Relaxed structures: Pa-3 MgTe2(110) on Pm-3m CsPbCl3(110)

2 cells of MgTe2(110) on 3 of CsPbCl3(110), with [1-10] along [1-11]; the film is strained by −2.2% and −2.2% in the plane and +1.6% along its normal. The learned potential PET-MAD placed the film on the substrate, for up to three pairs of terminations. DFT then relaxed up to 6 Å on each side of the interface, with the rest of the substrate held and the rest of the film rigid, and the same atoms of each slab alone.

The interface (45 Cl, 15 Cs, 36 Mg, 15 Pb and 72 Te atoms), relaxed in r2SCAN+rVV10:
183
Lattice="5.6251 7.9551 0 -11.2503 7.9551 0 0 0 56" pbc="T T F"
Cl -8.445 6.743 7.066
Cl -2.82 6.743 7.066
Cl 2.805 6.743 7.066
Pb -2.821 4.307 8.159
Pb 2.804 4.307 8.159
Pb -2.821 12.262 8.159
Cl -5.628 4.157 8.592
Cl -0.002 4.157 8.592
Cl -5.628 12.113 8.592
Cs -0.005 0.031 8.666
Cs -5.63 7.986 8.666
Cs -0.005 7.986 8.666
Cl -8.446 9.808 10.078
Cl -2.82 9.808 10.078
Cl 2.805 9.808 10.078
Cl -2.81 5.548 10.543
Cl 2.815 5.548 10.543
Cl -2.81 13.504 10.543
Cl 0 0 12.221
Cs -5.625 3.978 12.221
Cs 0 3.978 12.221
Pb -8.438 7.955 12.221
Cl -5.625 7.955 12.221
Pb -2.813 7.955 12.221
Cl 0 7.955 12.221
Pb 2.813 7.955 12.221
Cs -5.625 11.933 12.221
Cl -2.813 1.989 14.21
Cl -8.438 5.966 14.21
Cl -2.813 5.966 14.21
Cl 2.813 5.966 14.21
Cl -8.438 9.944 14.21
Cl -2.813 9.944 14.21
Cs 0 0 16.198
Cl -5.625 3.978 16.198
Pb -2.813 3.978 16.198
Cl 0 3.978 16.198
Pb 2.813 3.978 16.198
Cs -5.625 7.955 16.198
Cs 0 7.955 16.198
Cl -5.625 11.933 16.198
Pb -2.813 11.933 16.198
Cl -2.813 1.989 18.187
Cl -8.438 5.966 18.187
Cl -2.813 5.966 18.187
Cl 2.813 5.966 18.187
Cl -8.438 9.944 18.187
Cl -2.813 9.944 18.187
Cl 0 0 20.176
Cs -5.625 3.978 20.176
Cs 0 3.978 20.176
Pb -8.438 7.955 20.176
Cl -5.625 7.955 20.176
Pb -2.813 7.955 20.176
Cl 0 7.955 20.176
Pb 2.813 7.955 20.176
Cs -5.625 11.933 20.176
Cl -2.741 5.63 21.93
Cl -3.122 13.801 22.134
Cl 2.956 6.003 22.208
Cl 2.715 9.835 22.302
Cl -8.474 9.8 22.414
Cl -2.707 9.814 22.369
Cs 5.571 7.947 23.536
Cl -5.585 4.264 23.576
Cl 0.053 4.287 23.568
Cs 0.015 7.833 23.602
Cs -5.514 8.302 23.667
Pb -2.796 3.988 24.087
Pb -2.324 12.701 24.837
Cl -6.206 11.716 25.223
Pb 1.924 3.711 25.415
Cl -3.101 6.362 25.559
Te 2.887 6.509 26.197
Te -2.788 10.043 26.311
Cl -4.293 14.523 26.444
Cl 1.329 10.572 26.492
Te -0.603 1.467 27.317
Mg -6.045 12.906 27.29
Te -6.365 8.251 27.411
Te -0.513 4.214 27.462
Mg -3.496 4.913 27.523
Te -6.325 5.504 27.473
Mg -0.397 9.244 27.666
Mg -9.162 8.584 27.791
Te 1.541 7.285 28.475
Te -3.994 11.211 28.523
Te -2.545 7.338 28.891
Te -8.248 11.295 28.871
Mg -4.829 8.791 29.928
Mg 3.657 8.793 29.935
Te -3.438 3.38 30.048
Mg 0.818 4.833 30.019
Mg -2.009 12.791 29.999
Te -6.126 14.214 29.978
Te -9.189 7.231 30.194
Te -0.405 10.416 30.159
Te -6.957 10.332 31.117
Te -1.323 6.392 31.167
Te 0.059 2.38 31.42
Te -5.562 6.378 31.417
Mg -3.39 4.839 32.56
Te 2.211 5.452 32.558
Te 2.258 8.201 32.558
Mg -9.016 8.816 32.56
Mg -0.576 8.814 32.558
Te -3.414 9.429 32.558
Te -3.367 12.179 32.558
Mg -6.201 12.792 32.558
Te -1.224 3.307 33.686
Te -6.849 7.285 33.686
Te 0.179 11.262 33.956
Te -5.446 15.24 33.956
Mg 0.826 4.835 35.088
Te -3.268 6.344 35.089
Te -0.693 7.305 35.086
Mg -4.8 8.812 35.088
Mg 3.642 8.812 35.086
Te -8.893 10.322 35.089
Te -6.319 11.283 35.086
Mg -1.983 12.79 35.086
Te 1.478 10.344 36.214
Te -4.148 14.322 36.214
Te 2.881 6.363 36.486
Te -2.744 10.341 36.486
Te -0.602 1.474 37.618
Te -0.555 4.224 37.617
Mg -3.388 4.837 37.617
Te -6.227 5.452 37.618
Te -6.18 8.201 37.617
Mg -9.013 8.814 37.617
Mg -0.578 8.816 37.619
Mg -6.203 12.794 37.619
Te 1.589 7.285 38.746
Te -4.036 11.262 38.746
Te -2.633 7.285 39.016
Te -8.259 11.262 39.016
Te -3.506 3.328 40.146
Mg 0.83 4.835 40.145
Te -9.131 7.305 40.146
Mg -4.795 8.812 40.145
Mg 3.638 8.812 40.147
Te -0.455 10.322 40.148
Mg -1.987 12.79 40.147
Te -6.08 14.299 40.148
Te -1.335 6.367 41.273
Te -6.96 10.344 41.273
Te 0.069 2.386 41.546
Te -5.556 6.363 41.546
Mg -3.39 4.839 42.679
Te 2.211 5.452 42.677
Te 2.258 8.201 42.677
Mg -9.016 8.816 42.679
Mg -0.576 8.814 42.677
Te -3.414 9.429 42.677
Te -3.367 12.179 42.677
Mg -6.201 12.792 42.677
Te -1.224 3.276 43.821
Te -6.849 7.254 43.821
Te 0.191 11.249 44
Te -5.434 15.227 44
Te -3.315 6.415 45.13
Te -0.713 7.271 45.059
Te -8.94 10.392 45.13
Te -6.338 11.249 45.059
Mg 0.74 4.822 45.341
Mg -4.885 8.799 45.341
Mg 3.76 8.75 45.29
Mg -1.865 12.728 45.29
Te 1.479 10.237 46.246
Te -4.146 14.215 46.246
Te 2.736 6.383 46.833
Te -2.889 10.36 46.833
Mg -3.36 4.726 47.335
Mg -8.985 8.704 47.335
Mg -0.573 8.77 47.398
Mg -6.198 12.748 47.398
Te -0.486 1.438 47.809
Te -6.111 5.416 47.809
Te -0.607 4.222 47.909
Te -6.232 8.199 47.909
Te 1.332 7.49 48.961
Te -4.293 11.467 48.961

The strained slab of Pa-3 MgTe2(110) alone (36 Mg and 72 Te atoms), relaxed in r2SCAN+rVV10:
108
Lattice="5.6251 7.9551 0 -11.2503 7.9551 0 0 0 35.84" pbc="T T F"
Te 3.12 6.209 6.547
Te -2.505 10.187 6.547
Te -0.554 1.46 7.593
Te -6.179 5.437 7.593
Te -0.652 4.247 7.696
Te -6.277 8.224 7.696
Mg -0.607 8.869 8.088
Mg -6.232 12.847 8.088
Mg -3.42 4.924 8.169
Mg -9.045 8.901 8.169
Te 1.712 7.28 8.689
Te -3.913 11.258 8.689
Te -2.639 7.372 9.266
Te -8.264 11.35 9.266
Mg 0.704 4.892 10.226
Mg 3.727 8.827 10.176
Mg -4.921 8.87 10.226
Mg -1.898 12.804 10.176
Te -3.471 3.268 10.398
Te -9.096 7.245 10.398
Te -0.443 10.345 10.451
Te -6.069 14.322 10.451
Te -1.353 6.381 11.509
Te -6.978 10.359 11.509
Te 0.06 2.411 11.714
Te -5.565 6.389 11.714
Mg -3.395 4.84 12.863
Te 2.207 5.453 12.861
Te 2.254 8.202 12.861
Mg -9.02 8.817 12.863
Mg -0.58 8.815 12.861
Te -3.419 9.43 12.861
Te -3.371 12.18 12.861
Mg -6.205 12.793 12.861
Te -1.228 3.308 13.989
Te -6.853 7.286 13.989
Te 0.175 11.263 14.259
Te -5.45 15.241 14.259
Mg 0.821 4.835 15.391
Te -3.272 6.345 15.392
Te -0.698 7.306 15.389
Mg -4.804 8.813 15.391
Mg 3.638 8.813 15.389
Te -8.897 10.323 15.392
Te -6.323 11.284 15.389
Mg -1.987 12.791 15.389
Te 1.473 10.345 16.516
Te -4.152 14.323 16.516
Te 2.877 6.364 16.789
Te -2.748 10.342 16.789
Te -0.606 1.475 17.921
Te -0.559 4.224 17.92
Mg -3.393 4.838 17.92
Te -6.231 5.452 17.921
Te -6.184 8.202 17.92
Mg -9.018 8.815 17.92
Mg -0.582 8.817 17.922
Mg -6.207 12.795 17.922
Te 1.585 7.286 19.049
Te -4.041 11.263 19.049
Te -2.638 7.285 19.319
Te -8.263 11.263 19.319
Te -3.51 3.328 20.449
Mg 0.826 4.836 20.448
Te -9.136 7.306 20.449
Mg -4.8 8.813 20.448
Mg 3.634 8.813 20.45
Te -0.46 10.323 20.451
Mg -1.991 12.791 20.45
Te -6.085 14.3 20.451
Te -1.339 6.368 21.576
Te -6.965 10.345 21.576
Te 0.064 2.386 21.849
Te -5.561 6.364 21.849
Mg -3.395 4.84 22.982
Te 2.207 5.453 22.98
Te 2.254 8.202 22.98
Mg -9.02 8.817 22.982
Mg -0.58 8.815 22.98
Te -3.419 9.43 22.98
Te -3.371 12.18 22.98
Mg -6.205 12.793 22.98
Te -1.228 3.277 24.124
Te -6.853 7.255 24.124
Te 0.187 11.25 24.303
Te -5.438 15.228 24.303
Te -3.319 6.416 25.432
Te -0.717 7.272 25.362
Te -8.944 10.393 25.432
Te -6.342 11.25 25.362
Mg 0.736 4.823 25.644
Mg -4.889 8.8 25.644
Mg 3.756 8.751 25.593
Mg -1.869 12.729 25.593
Te 1.475 10.238 26.549
Te -4.15 14.216 26.549
Te 2.732 6.383 27.136
Te -2.893 10.361 27.136
Mg -3.364 4.727 27.638
Mg -8.989 8.704 27.638
Mg -0.578 8.771 27.701
Mg -6.203 12.748 27.701
Te -0.49 1.439 28.112
Te -6.115 5.417 28.112
Te -0.611 4.223 28.212
Te -6.236 8.2 28.212
Te 1.327 7.491 29.264
Te -4.298 11.468 29.264
